Relaxed point defects in BiY3O6 (Ia-3)

Each is one defect in a periodic cell, named by the atoms that it adds and removes. Nearby atoms may have rearranged, and its site needn't be the most stable one. Unless it was free, the lattice is the bulk crystal's, which may come from another functional.

One Bi vacancy (Bi7O48Y24, net moment 1 μB), relaxed in r2SCAN:
79
Lattice="0 0 -10.7348 0 10.7348 0 10.7348 10.7348 -10.7348" pbc="T T T"
O 9.571 12.378 -20.168
O 9.491 17.27 -19.887
Y 10.413 10.738 -18.752
O 9.397 14.913 -17.776
O 9.556 19.924 -17.353
O 9 12.054 -17.289
O 6.946 17.357 -17.227
Y 7.976 10.403 -16.112
Y 8.041 15.758 -16.119
Y 5.36 13.402 -15.77
O 9.151 17.376 -14.995
O 6.888 11.999 -14.924
O 9.565 14.507 -14.876
O 4.242 6.886 -14.822
O 6.458 9.158 -14.808
O 9.448 9.651 -14.519
O 6.6 14.989 -14.542
O 4.016 12.009 -14.279
Y 10.391 16.106 -13.498
Y 5.007 5.377 -13.404
Bi 8.049 8.053 -13.417
Bi 8.049 13.42 -13.417
Y 5.706 10.734 -13.335
O 4.117 9.556 -12.315
O 9.497 11.852 -12.292
O 6.65 17.189 -12.315
O 4.087 14.33 -12.115
O 1.749 12.096 -11.99
O 6.532 12.333 -11.957
O 9.639 17.682 -12.026
O 3.779 6.583 -11.895
O 9.209 14.841 -11.91
O 6.947 9.465 -11.839
Y 5.361 7.999 -11.054
Y 2.651 5.001 -10.673
Y 2.764 10.412 -10.7
Y 8.056 11.082 -10.715
Y 8.122 16.437 -10.721
Y 0.016 8.078 -10.393
Y 5.303 13.405 -10.345
O 0.96 3.974 -9.662
O 3.969 11.881 -9.718
O 1.607 6.685 -9.624
O 9.151 9.483 -9.606
O 6.542 6.916 -9.481
O 4.244 9.089 -9.466
O 7.097 14.786 -9.545
O 4.285 4.437 -9.431
O 1.273 9.646 -9.162
O 6.7 11.927 -9.057
Y 0.369 5.326 -8.074
Y 5.684 16.102 -8.082
Bi 2.681 8.053 -8.049
Bi 8.049 8.053 -8.049
Y 4.993 10.779 -8.025
Bi 8.049 13.42 -8.049
O 4.09 6.459 -6.936
O 6.607 9.57 -6.946
O 1.077 11.669 -6.667
O 6.526 14.462 -6.666
O 1.119 7.016 -6.633
O 3.756 9.421 -6.475
O 1.394 4.225 -6.381
O 4.402 12.131 -6.437
Y 0.059 2.7 -5.754
Y 5.346 8.027 -5.706
Y 2.599 5.694 -5.398
Y 2.711 11.104 -5.426
Y 0.002 8.107 -5.044
O 1.584 9.523 -4.204
O 3.613 4.009 -4.109
O 1.275 1.776 -3.984
O 1.245 6.549 -3.784
Bi 2.681 2.685 -2.682
Bi 2.681 8.053 -2.682
Y 0.355 10.728 -2.695
O 1.347 4.096 -1.82
O 1.121 9.219 -1.277
Y 0.003 2.704 -0.329
